Relaxed structures from a DFT study of the reaction As2(g) → As2* (adsorption of a growth species) on clean Si(001)-2×1, with its top layer of Ge

They can include metastable forms and reference structures, such as a clean host or a free molecule. Learned potentials proposed many of the starting structures, and made any amorphous part.

A slab (As2Ge16H32Si96), relaxed in r2SCAN+rVV10 with the first 64 atoms held:
146
Lattice="15.3748 0 0 0 15.3748 0 0 0 25" pbc="T T F"
H 1.922 0.789 6
H 5.766 0.789 6
H 9.609 0.789 6
H 13.453 0.789 6
H 1.922 3.055 6
H 5.766 3.055 6
H 9.609 3.055 6
H 13.453 3.055 6
H 1.922 4.633 6
H 5.766 4.633 6
H 9.609 4.633 6
H 13.453 4.633 6
H 1.922 6.899 6
H 5.766 6.899 6
H 9.609 6.899 6
H 13.453 6.899 6
H 1.922 8.476 6
H 5.766 8.476 6
H 9.609 8.476 6
H 13.453 8.476 6
H 1.922 10.742 6
H 5.766 10.742 6
H 9.609 10.742 6
H 13.453 10.742 6
H 1.922 12.32 6
H 5.766 12.32 6
H 9.609 12.32 6
H 13.453 12.32 6
H 1.922 14.586 6
H 5.766 14.586 6
H 9.609 14.586 6
H 13.453 14.586 6
Si 1.922 1.922 6.968
Si 5.766 1.922 6.968
Si 9.609 1.922 6.968
Si 13.453 1.922 6.968
Si 1.922 5.766 6.968
Si 5.766 5.766 6.968
Si 9.609 5.766 6.968
Si 13.453 5.766 6.968
Si 1.922 9.609 6.968
Si 5.766 9.609 6.968
Si 9.609 9.609 6.968
Si 13.453 9.609 6.968
Si 1.922 13.453 6.968
Si 5.766 13.453 6.968
Si 9.609 13.453 6.968
Si 13.453 13.453 6.968
Si 0 1.922 8.327
Si 3.844 1.922 8.327
Si 7.687 1.922 8.327
Si 11.531 1.922 8.327
Si 0 5.766 8.327
Si 3.844 5.766 8.327
Si 7.687 5.766 8.327
Si 11.531 5.766 8.327
Si 0 9.609 8.327
Si 3.844 9.609 8.327
Si 7.687 9.609 8.327
Si 11.531 9.609 8.327
Si 0 13.453 8.327
Si 3.844 13.453 8.327
Si 7.687 13.453 8.327
Si 11.531 13.453 8.327
Si 3.86 0 9.687
Si 7.639 0 9.687
Si 11.544 0 9.685
Si 15.324 0 9.685
Si 3.889 3.841 9.68
Si 7.674 3.842 9.682
Si 11.578 3.843 9.686
Si 15.36 3.842 9.681
Si 3.858 7.687 9.685
Si 7.646 7.687 9.686
Si 11.548 7.687 9.684
Si 15.323 7.687 9.685
Si 3.889 11.534 9.68
Si 7.675 11.533 9.682
Si 11.578 11.532 9.686
Si 15.36 11.533 9.681
Si 1.9 0.001 10.964
Si 9.587 0 10.971
Si 1.942 3.843 10.963
Si 9.627 3.847 10.968
Si 1.899 7.688 10.964
Si 9.594 7.688 10.972
Si 1.942 11.533 10.963
Si 9.626 11.528 10.969
Si 5.745 -0.001 11.126
Si 13.428 0 11.12
Si 5.786 3.833 11.108
Si 13.478 3.841 11.115
Si 5.748 7.687 11.115
Si 13.431 7.687 11.124
Si 5.786 11.541 11.108
Si 13.478 11.533 11.115
Si 1.923 1.923 12.3
Si 9.614 1.925 12.306
Si 1.92 5.765 12.299
Si 9.645 5.765 12.302
Si 1.92 9.611 12.298
Si 9.645 9.61 12.302
Si 1.923 13.454 12.3
Si 9.613 13.45 12.307
Si 5.769 1.923 12.522
Si 13.455 1.921 12.515
Si 5.742 5.754 12.495
Si 13.452 5.755 12.512
Si 5.741 9.62 12.495
Si 13.452 9.619 12.513
Si 5.769 13.45 12.522
Si 13.454 13.453 12.514
Si 7.747 5.779 13.746
Si 7.747 9.594 13.746
Si 0.074 1.791 13.793
Si 7.767 1.785 13.804
Si 3.77 2.052 13.794
Si 11.463 2.05 13.8
Si 3.763 5.632 13.794
Si 11.464 5.659 13.79
Si 0.071 5.891 13.787
Si 0.071 9.48 13.788
Si 3.763 9.742 13.794
Si 11.463 9.716 13.789
Si 3.771 13.323 13.795
Si 11.463 13.324 13.8
Si 0.074 13.58 13.792
Si 7.767 13.587 13.805
Ge 2.909 0 14.604
Ge 10.599 0 14.605
Ge 0.933 3.843 14.603
Ge 8.688 3.797 14.637
Ge 2.906 7.687 14.601
Ge 0.932 11.528 14.603
Ge 8.689 11.576 14.637
Ge 10.936 7.688 14.935
Ge 8.467 7.687 14.994
Ge 8.216 -0.001 15.415
Ge 3.315 3.841 15.411
Ge 11.064 3.859 15.409
Ge 0.522 7.685 15.402
Ge 3.314 11.533 15.411
Ge 11.065 11.516 15.408
Ge 0.527 15.373 15.407
As 10.823 7.692 17.412
As 8.567 7.69 17.451

A slab (As2Ge16H32Si96), relaxed in r2SCAN+rVV10 with the first 64 atoms held:
146
Lattice="15.3748 0 0 0 15.3748 0 0 0 25" pbc="T T F"
H 1.922 0.789 6
H 5.766 0.789 6
H 9.609 0.789 6
H 13.453 0.789 6
H 1.922 3.055 6
H 5.766 3.055 6
H 9.609 3.055 6
H 13.453 3.055 6
H 1.922 4.633 6
H 5.766 4.633 6
H 9.609 4.633 6
H 13.453 4.633 6
H 1.922 6.899 6
H 5.766 6.899 6
H 9.609 6.899 6
H 13.453 6.899 6
H 1.922 8.476 6
H 5.766 8.476 6
H 9.609 8.476 6
H 13.453 8.476 6
H 1.922 10.742 6
H 5.766 10.742 6
H 9.609 10.742 6
H 13.453 10.742 6
H 1.922 12.32 6
H 5.766 12.32 6
H 9.609 12.32 6
H 13.453 12.32 6
H 1.922 14.586 6
H 5.766 14.586 6
H 9.609 14.586 6
H 13.453 14.586 6
Si 1.922 1.922 6.968
Si 5.766 1.922 6.968
Si 9.609 1.922 6.968
Si 13.453 1.922 6.968
Si 1.922 5.766 6.968
Si 5.766 5.766 6.968
Si 9.609 5.766 6.968
Si 13.453 5.766 6.968
Si 1.922 9.609 6.968
Si 5.766 9.609 6.968
Si 9.609 9.609 6.968
Si 13.453 9.609 6.968
Si 1.922 13.453 6.968
Si 5.766 13.453 6.968
Si 9.609 13.453 6.968
Si 13.453 13.453 6.968
Si 0 1.922 8.327
Si 3.844 1.922 8.327
Si 7.687 1.922 8.327
Si 11.531 1.922 8.327
Si 0 5.766 8.327
Si 3.844 5.766 8.327
Si 7.687 5.766 8.327
Si 11.531 5.766 8.327
Si 0 9.609 8.327
Si 3.844 9.609 8.327
Si 7.687 9.609 8.327
Si 11.531 9.609 8.327
Si 0 13.453 8.327
Si 3.844 13.453 8.327
Si 7.687 13.453 8.327
Si 11.531 13.453 8.327
Si 3.895 0 9.684
Si 7.675 0 9.685
Si 11.58 0 9.687
Si 15.359 0 9.687
Si 3.858 3.842 9.681
Si 7.641 3.843 9.686
Si 11.544 3.842 9.682
Si 15.329 3.841 9.68
Si 3.896 7.687 9.685
Si 7.671 7.687 9.684
Si 11.572 7.687 9.686
Si 15.361 7.687 9.685
Si 3.859 11.533 9.681
Si 7.641 11.532 9.686
Si 11.544 11.533 9.682
Si 15.329 11.534 9.68
Si 1.944 0 10.964
Si 9.632 -0.001 10.972
Si 1.901 3.843 10.963
Si 9.592 3.846 10.969
Si 1.945 7.688 10.963
Si 9.624 7.687 10.972
Si 1.901 11.533 10.963
Si 9.592 11.526 10.969
Si 5.791 0 11.12
Si 13.474 0.001 11.126
Si 5.74 3.841 11.115
Si 13.433 3.834 11.108
Si 5.788 7.688 11.124
Si 13.471 7.688 11.114
Si 5.741 11.533 11.115
Si 13.433 11.542 11.108
Si 1.921 1.922 12.3
Si 9.605 1.923 12.308
Si 1.924 5.765 12.299
Si 9.575 5.764 12.302
Si 1.924 9.611 12.298
Si 9.574 9.609 12.303
Si 9.605 13.448 12.307
Si 1.922 13.454 12.301
Si 5.764 1.922 12.514
Si 13.45 1.924 12.522
Si 5.767 5.756 12.512
Si 13.477 5.755 12.496
Si 5.767 9.619 12.512
Si 13.477 9.621 12.495
Si 5.765 13.453 12.514
Si 13.45 13.452 12.523
Si 11.472 5.782 13.747
Si 11.472 9.598 13.746
Si 3.769 1.795 13.792
Si 11.452 1.789 13.805
Si 0.074 2.05 13.794
Si 7.754 2.05 13.8
Si 0.081 5.631 13.795
Si 7.756 5.659 13.788
Si 3.773 5.895 13.787
Si 3.773 9.484 13.786
Si 0.081 9.74 13.793
Si 7.755 9.715 13.791
Si 0.074 13.321 13.795
Si 7.756 13.324 13.8
Si 3.77 13.583 13.793
Si 11.453 13.591 13.805
Ge 8.62 0 14.604
Ge 2.912 3.847 14.603
Ge 10.53 3.801 14.637
Ge 0.939 7.686 14.601
Ge 2.912 11.531 14.604
Ge 10.532 11.58 14.637
Ge 0.935 15.373 14.603
Ge 8.284 7.687 14.934
Ge 10.753 7.69 14.995
Ge 3.318 0.002 15.406
Ge 11.003 0.003 15.415
Ge 0.53 3.84 15.411
Ge 8.154 3.86 15.407
Ge 3.323 7.689 15.401
Ge 0.529 11.531 15.41
Ge 8.155 11.516 15.41
As 8.4 7.68 17.411
As 10.655 7.686 17.452

A slab (As2Ge16H32Si96), relaxed in r2SCAN+rVV10 with the first 64 atoms held:
146
Lattice="15.3748 0 0 0 15.3748 0 0 0 25" pbc="T T F"
H 1.922 0.789 6
H 5.766 0.789 6
H 9.609 0.789 6
H 13.453 0.789 6
H 1.922 3.055 6
H 5.766 3.055 6
H 9.609 3.055 6
H 13.453 3.055 6
H 1.922 4.633 6
H 5.766 4.633 6
H 9.609 4.633 6
H 13.453 4.633 6
H 1.922 6.899 6
H 5.766 6.899 6
H 9.609 6.899 6
H 13.453 6.899 6
H 1.922 8.476 6
H 5.766 8.476 6
H 9.609 8.476 6
H 13.453 8.476 6
H 1.922 10.742 6
H 5.766 10.742 6
H 9.609 10.742 6
H 13.453 10.742 6
H 1.922 12.32 6
H 5.766 12.32 6
H 9.609 12.32 6
H 13.453 12.32 6
H 1.922 14.586 6
H 5.766 14.586 6
H 9.609 14.586 6
H 13.453 14.586 6
Si 1.922 1.922 6.968
Si 5.766 1.922 6.968
Si 9.609 1.922 6.968
Si 13.453 1.922 6.968
Si 1.922 5.766 6.968
Si 5.766 5.766 6.968
Si 9.609 5.766 6.968
Si 13.453 5.766 6.968
Si 1.922 9.609 6.968
Si 5.766 9.609 6.968
Si 9.609 9.609 6.968
Si 13.453 9.609 6.968
Si 1.922 13.453 6.968
Si 5.766 13.453 6.968
Si 9.609 13.453 6.968
Si 13.453 13.453 6.968
Si 0 1.922 8.327
Si 3.844 1.922 8.327
Si 7.687 1.922 8.327
Si 11.531 1.922 8.327
Si 0 5.766 8.327
Si 3.844 5.766 8.327
Si 7.687 5.766 8.327
Si 11.531 5.766 8.327
Si 0 9.609 8.327
Si 3.844 9.609 8.327
Si 7.687 9.609 8.327
Si 11.531 9.609 8.327
Si 0 13.453 8.327
Si 3.844 13.453 8.327
Si 7.687 13.453 8.327
Si 11.531 13.453 8.327
Si 3.874 0.005 9.677
Si 7.67 -0.001 9.686
Si 3.865 3.849 9.698
Si 7.641 3.846 9.7
Si 11.52 3.848 9.704
Si 15.318 3.842 9.685
Si 3.893 7.682 9.679
Si 7.67 7.679 9.669
Si 11.606 7.673 9.664
Si 15.37 7.685 9.681
Si 3.861 11.533 9.683
Si 7.656 11.534 9.682
Si 11.573 11.545 9.665
Si 15.332 11.534 9.684
Si 11.563 15.372 9.697
Si 15.34 15.372 9.691
Si 9.645 7.626 10.902
Si 9.626 11.554 10.936
Si 1.927 0.002 10.963
Si 1.895 3.845 10.964
Si 9.566 3.871 11.025
Si 1.952 7.685 10.966
Si 1.906 11.53 10.967
Si 9.612 15.369 10.995
Si 5.771 0.034 11.098
Si 13.42 3.837 11.12
Si 5.753 3.872 11.149
Si 5.787 7.668 11.106
Si 13.49 7.674 11.111
Si 5.755 11.537 11.107
Si 13.439 11.538 11.119
Si 13.453 15.364 11.141
Si 9.74 9.576 12.122
Si 1.909 1.922 12.3
Si 9.597 1.918 12.334
Si 1.919 5.765 12.307
Si 1.947 9.608 12.304
Si 9.603 13.432 12.337
Si 1.895 13.455 12.299
Si 9.565 5.806 12.377
Si 5.755 1.937 12.527
Si 13.434 1.918 12.528
Si 13.442 5.755 12.514
Si 5.766 9.6 12.474
Si 13.477 9.605 12.485
Si 5.696 13.485 12.47
Si 5.798 5.793 12.576
Si 13.411 13.441 12.552
Si 7.895 9.488 13.486
Si 11.461 9.383 13.702
Si 7.674 13.544 13.745
Si 3.754 1.802 13.794
Si 11.445 1.792 13.828
Si 0.061 2.047 13.794
Si 7.738 2.119 13.828
Si 0.064 5.632 13.793
Si 3.77 5.906 13.799
Si 11.459 5.896 13.805
Si 3.799 9.477 13.806
Si 0.087 9.729 13.779
Si 0.053 13.316 13.801
Si 3.737 13.599 13.791
Si 7.775 5.793 13.933
Si 11.404 13.534 13.87
Ge 2.902 3.857 14.607
Ge 10.579 3.857 14.615
Ge 0.932 7.679 14.605
Ge 2.92 11.529 14.597
Ge 0.918 15.37 14.606
Ge 8.659 0.124 14.688
Ge 10.866 11.382 14.837
Ge 8.251 11.481 14.783
Ge 8.593 7.833 15.045
Ge 3.302 0.011 15.413
Ge 0.519 3.842 15.406
Ge 8.211 3.903 15.427
Ge 3.316 7.688 15.419
Ge 11.113 7.702 15.417
Ge 0.536 11.517 15.402
Ge 11.035 15.37 15.46
As 7.763 9.653 16.621
As 9.524 11.309 16.894

A slab (As2Ge16H32Si96), relaxed in r2SCAN+rVV10 with the first 64 atoms held:
146
Lattice="15.3748 0 0 0 15.3748 0 0 0 25" pbc="T T F"
H 1.922 0.789 6
H 5.766 0.789 6
H 9.609 0.789 6
H 13.453 0.789 6
H 1.922 3.055 6
H 5.766 3.055 6
H 9.609 3.055 6
H 13.453 3.055 6
H 1.922 4.633 6
H 5.766 4.633 6
H 9.609 4.633 6
H 13.453 4.633 6
H 1.922 6.899 6
H 5.766 6.899 6
H 9.609 6.899 6
H 13.453 6.899 6
H 1.922 8.476 6
H 5.766 8.476 6
H 9.609 8.476 6
H 13.453 8.476 6
H 1.922 10.742 6
H 5.766 10.742 6
H 9.609 10.742 6
H 13.453 10.742 6
H 1.922 12.32 6
H 5.766 12.32 6
H 9.609 12.32 6
H 13.453 12.32 6
H 1.922 14.586 6
H 5.766 14.586 6
H 9.609 14.586 6
H 13.453 14.586 6
Si 1.922 1.922 6.968
Si 5.766 1.922 6.968
Si 9.609 1.922 6.968
Si 13.453 1.922 6.968
Si 1.922 5.766 6.968
Si 5.766 5.766 6.968
Si 9.609 5.766 6.968
Si 13.453 5.766 6.968
Si 1.922 9.609 6.968
Si 5.766 9.609 6.968
Si 9.609 9.609 6.968
Si 13.453 9.609 6.968
Si 1.922 13.453 6.968
Si 5.766 13.453 6.968
Si 9.609 13.453 6.968
Si 13.453 13.453 6.968
Si 0 1.922 8.327
Si 3.844 1.922 8.327
Si 7.687 1.922 8.327
Si 11.531 1.922 8.327
Si 0 5.766 8.327
Si 3.844 5.766 8.327
Si 7.687 5.766 8.327
Si 11.531 5.766 8.327
Si 0 9.609 8.327
Si 3.844 9.609 8.327
Si 7.687 9.609 8.327
Si 11.531 9.609 8.327
Si 0 13.453 8.327
Si 3.844 13.453 8.327
Si 7.687 13.453 8.327
Si 11.531 13.453 8.327
Si 3.899 0 9.685
Si 7.68 0 9.681
Si 11.579 0 9.685
Si 15.358 0 9.691
Si 3.858 3.844 9.682
Si 7.657 3.84 9.676
Si 11.543 3.843 9.685
Si 15.312 3.846 9.691
Si 3.897 7.687 9.679
Si 7.685 7.687 9.679
Si 11.575 7.687 9.688
Si 15.342 7.687 9.684
Si 3.858 11.531 9.682
Si 7.657 11.535 9.676
Si 11.544 11.532 9.685
Si 15.313 11.529 9.691
Si 1.935 7.688 10.942
Si 1.95 0 10.968
Si 9.631 0 10.967
Si 1.893 3.839 10.962
Si 9.597 3.851 10.976
Si 9.632 7.687 10.976
Si 1.893 11.536 10.963
Si 9.597 11.522 10.975
Si 5.796 0 11.114
Si 13.472 0 11.127
Si 5.757 3.824 11.088
Si 13.419 3.853 11.138
Si 5.795 7.688 11.102
Si 13.465 7.687 11.134
Si 13.419 11.522 11.137
Si 5.757 11.551 11.088
Si 1.92 1.925 12.31
Si 9.61 1.921 12.301
Si 1.91 5.779 12.286
Si 9.594 5.767 12.31
Si 1.91 9.596 12.285
Si 9.594 9.607 12.31
Si 1.92 13.45 12.311
Si 9.61 13.452 12.299
Si 5.785 1.92 12.506
Si 13.431 1.924 12.525
Si 5.833 5.741 12.461
Si 5.833 9.634 12.46
Si 13.407 9.597 12.549
Si 5.786 13.455 12.507
Si 13.431 13.451 12.526
Si 13.408 5.778 12.55
Si 3.829 5.776 13.681
Si 3.829 9.603 13.68
Si 3.79 1.783 13.784
Si 11.439 1.801 13.812
Si 0.062 2.041 13.792
Si 7.766 2.055 13.799
Si 0.064 5.63 13.799
Si 7.78 5.667 13.776
Si 11.404 5.93 13.843
Si 11.403 9.448 13.842
Si 0.064 9.739 13.797
Si 7.779 9.707 13.776
Si 0.061 13.328 13.794
Si 7.768 13.319 13.798
Si 3.791 13.598 13.786
Si 11.439 13.576 13.811
Ge 8.619 0 14.604
Ge 2.907 3.804 14.62
Ge 10.558 3.857 14.602
Ge 10.557 11.52 14.603
Ge 2.908 11.576 14.62
Ge 0.934 15.372 14.608
Ge 0.87 7.685 14.659
Ge 3.403 7.69 15.036
Ge 8.238 7.688 14.958
Ge 3.323 0.003 15.4
Ge 10.997 0.001 15.419
Ge 0.522 3.834 15.411
Ge 8.177 3.866 15.388
Ge 0.522 11.534 15.411
Ge 8.176 11.508 15.389
Ge 10.828 7.689 15.479
As 6.9 7.669 17.068
As 4.67 7.69 17.186
